Relaxed structures from a DFT study of the aqueous cleavage of the Ta-O bond of TaO(OH)2-OTaO(OH)2 (a cluster model of Ta2O5) by HCl; 3 further explicit waters, its parts already together

They can include metastable forms and fragments. Learned potentials proposed many of the starting structures.

The reactants' complex (1 Cl, 11 H, 10 O and 2 Ta atoms, singlet), relaxed in B3LYP-D4 in a continuum of water:
24
pbc="F F F"
O 0.528 -2.762 -0.575
Ta 0.979 -1.351 0.604
O 1.735 -0.113 -1.104
O 1.468 0.467 1.831
O -0.613 -0.309 0.297
Ta -1.236 1.414 -0.37
O -2.718 2.667 -0.544
O -0.092 1.816 -1.667
O -0.426 2.241 1.24
Cl -1.909 -2.647 -2.391
O 0.455 -2.225 2.235
O -2.648 0.067 -1.359
O 2.883 -1.682 0.769
H 1.182 0.647 -1.437
H 0.86 1.252 1.706
H 3.658 -1.132 0.59
H -0.282 3.199 1.278
H -2.385 -0.847 -1.698
H -3.587 2.588 -0.122
H 0.679 -1.911 3.125
H 2.666 0.159 -1.139
H 2.381 0.793 1.874
H -0.271 -2.769 -1.176
H -3.308 0.438 -1.967

The products' complex (1 Cl, 11 H, 10 O and 2 Ta atoms, singlet), relaxed in B3LYP-D4 in a continuum of water:
24
pbc="F F F"
O 1.464 -2.212 2.565
Ta 0.84 -1.899 0.766
O 0.13 -3.654 0.39
O 2.51 -2.233 -0.15
O 0.214 -1.236 -1.271
Ta -1.193 2.402 -0.346
O -0.89 1.063 -1.82
O -2.309 0.987 0.474
O 0.18 2.325 0.776
Cl -0.295 3.966 -2.063
O -0.757 -1.019 1.25
O -2.314 3.872 0.256
O 1.671 0.168 0.862
H -0.788 -3.9 0.581
H -3.114 0.686 0.023
H 1.094 0.993 0.832
H -1.359 -0.277 0.969
H 0.841 -1.395 -1.994
H -0.538 1.372 -2.667
H 2.481 0.363 0.364
H -0.229 -0.344 -1.456
H -2.969 4.339 -0.283
H 2.32 -2.626 2.757
H 3.009 -1.742 -0.817

An intermediate (1 Cl, 11 H, 10 O and 2 Ta atoms, singlet), relaxed in B3LYP-D4 in a continuum of water:
24
pbc="F F F"
O -2.321 0.107 2.352
Ta -1.381 0.582 0.747
O -0.149 1.287 -1.036
O 0.279 1.539 1.907
O -0.065 -0.821 0.731
Ta 1.763 -1.308 0.27
O 2.322 -0.146 1.795
O 1.861 -3.021 0.682
O 1.193 -1.012 -1.645
Cl 4.064 -0.985 -0.59
O -2.009 2.408 0.68
O -1.372 -1.809 -2.3
O -2.55 -0.203 -0.526
H 0.338 0.563 -1.506
H 0.473 2.484 1.815
H -2.201 -0.811 -1.242
H 1.827 -1.09 -2.373
H -1.525 -1.589 -3.231
H 3.242 0.07 2.006
H -1.552 3.259 0.634
H -0.614 1.815 -1.705
H 1.146 1.037 1.943
H -2.34 -0.791 2.72
H -0.429 -1.567 -2.127

An intermediate (1 Cl, 11 H, 10 O and 2 Ta atoms, singlet), relaxed in B3LYP-D4 in a continuum of water:
24
pbc="F F F"
O -0.046 -1.452 -1.714
Ta -1.13 -1.712 -0.152
O -0.134 -3.196 0.559
O -2.524 -2.765 -0.973
O 0.174 -0.155 0.6
Ta 0.834 1.703 -0.209
O 1.833 3.346 -0.458
O 1.678 0.626 -1.638
O -0.663 2.09 -1.085
Cl 0.146 2.464 2.064
O -2.299 0.03 -0.983
O 2.815 1.013 0.939
O -2.091 -1.306 1.496
H -0.335 -3.603 1.416
H 2.574 0.289 -1.483
H 2.781 0.135 1.354
H -3.091 0.267 -0.474
H 0.107 -0.111 1.567
H 2.685 3.547 -0.042
H -1.753 0.871 -1.071
H -2.121 -0.499 2.028
H 3.199 1.605 1.606
H 0.629 -0.742 -1.847
H -3.269 -2.446 -1.502
